Relaxed surfaces of Si5Ge12 (Fd-3m)

Miller indices refer to the conventional cell with roughly a = 15.1 Å. A slab's termination, or an adsorbate's site, needn't be the most stable one. Unless it was free, the lattice is the bulk crystal's, which may come from another functional.

A (111) slab (24 Ge and 10 Si atoms), relaxed in r2SCAN:
34
Lattice="10.665 0 0 -5.3325 9.2362 0 0 0 20.3103" pbc="T T F"
Ge 0.537 1.022 7.163
Ge 4.796 1.022 7.163
Ge -1.513 4.572 7.163
Ge 6.845 4.572 7.163
Ge 0.617 8.26 7.163
Ge 4.716 8.26 7.163
Ge 2.666 0.712 8.203
Ge -0.717 6.571 8.203
Ge 6.049 6.571 8.203
Si -0.745 2.649 8.263
Si 6.077 2.649 8.263
Si 2.666 8.556 8.263
Si 7.999 1.539 8.997
Si -2.666 7.697 8.962
Ge 0.553 3.398 10.146
Ge 4.779 3.398 10.146
Ge 2.666 7.058 10.146
Ge 2.666 2.178 10.165
Ge 0.553 5.838 10.165
Ge 4.779 5.838 10.165
Si 7.999 1.539 11.349
Si -2.666 7.697 11.313
Si 2.666 0.68 12.047
Si -0.745 6.587 12.047
Si 6.077 6.587 12.047
Ge -0.717 2.665 12.108
Ge 6.049 2.665 12.108
Ge 2.666 8.525 12.108
Ge 0.617 0.976 13.148
Ge 4.716 0.976 13.148
Ge -1.513 4.664 13.148
Ge 6.845 4.664 13.148
Ge 0.537 8.214 13.148
Ge 4.796 8.214 13.148

A (111) slab with H added as an adsorbate (24 Ge, 1 H and 10 Si atoms), relaxed in r2SCAN with the first 20 atoms held:
35
Lattice="10.665 0 0 -5.3325 9.2362 0 0 0 20.3103" pbc="T T F"
Ge 0.537 1.022 5.913
Ge 4.796 1.022 5.913
Ge -1.513 4.572 5.913
Ge 6.845 4.572 5.913
Ge 0.617 8.26 5.913
Ge 4.716 8.26 5.913
Ge 2.666 0.712 6.953
Si -0.745 2.649 7.013
Si 6.077 2.649 7.013
Ge -0.717 6.571 6.953
Ge 6.049 6.571 6.953
Si 2.666 8.556 7.013
Si 7.999 1.539 7.747
Si -2.666 7.697 7.712
Ge 2.666 2.178 8.915
Ge 0.553 3.398 8.896
Ge 4.779 3.398 8.896
Ge 0.553 5.838 8.915
Ge 4.779 5.838 8.915
Ge 2.666 7.058 8.896
Si 7.959 1.547 10.092
Si -2.654 7.742 10.054
Si 6.12 6.531 10.801
Si -0.669 6.705 10.8
Si 2.595 0.734 10.852
Ge -0.692 2.614 10.868
Ge 6.029 2.731 10.908
Ge 2.538 8.514 10.866
Ge -1.774 4.713 11.558
Ge 4.892 8.456 11.556
Ge 4.675 1.012 12.049
Ge 6.618 4.702 12.347
Ge 0.714 1.174 12.357
Ge 0.582 8.104 12.357
H 4.324 1.601 13.429

A (111) slab (24 Ge and 10 Si atoms), relaxed in r2SCAN with the first 20 atoms held:
34
Lattice="10.665 0 0 -5.3325 9.2362 0 0 0 20.3103" pbc="T T F"
Ge 0.537 1.022 5.913
Ge 4.796 1.022 5.913
Ge -1.513 4.572 5.913
Ge 6.845 4.572 5.913
Ge 0.617 8.26 5.913
Ge 4.716 8.26 5.913
Ge 2.666 0.712 6.953
Si -0.745 2.649 7.013
Si 6.077 2.649 7.013
Ge -0.717 6.571 6.953
Ge 6.049 6.571 6.953
Si 2.666 8.556 7.013
Si 7.999 1.539 7.747
Si -2.666 7.697 7.712
Ge 2.666 2.178 8.915
Ge 0.553 3.398 8.896
Ge 4.779 3.398 8.896
Ge 0.553 5.838 8.915
Ge 4.779 5.838 8.915
Ge 2.666 7.058 8.896
Si 8 1.54 10.093
Si -2.666 7.695 10.054
Si 2.566 0.695 10.817
Si 6.109 6.493 10.82
Si -0.679 6.667 10.82
Ge -0.661 2.611 10.885
Ge 6.073 2.744 10.879
Ge 2.581 8.505 10.882
Ge 4.834 0.752 11.603
Ge -1.77 4.679 11.608
Ge 4.925 8.428 11.61
Ge 0.75 1.18 12.409
Ge 6.602 4.676 12.41
Ge 0.644 8 12.412
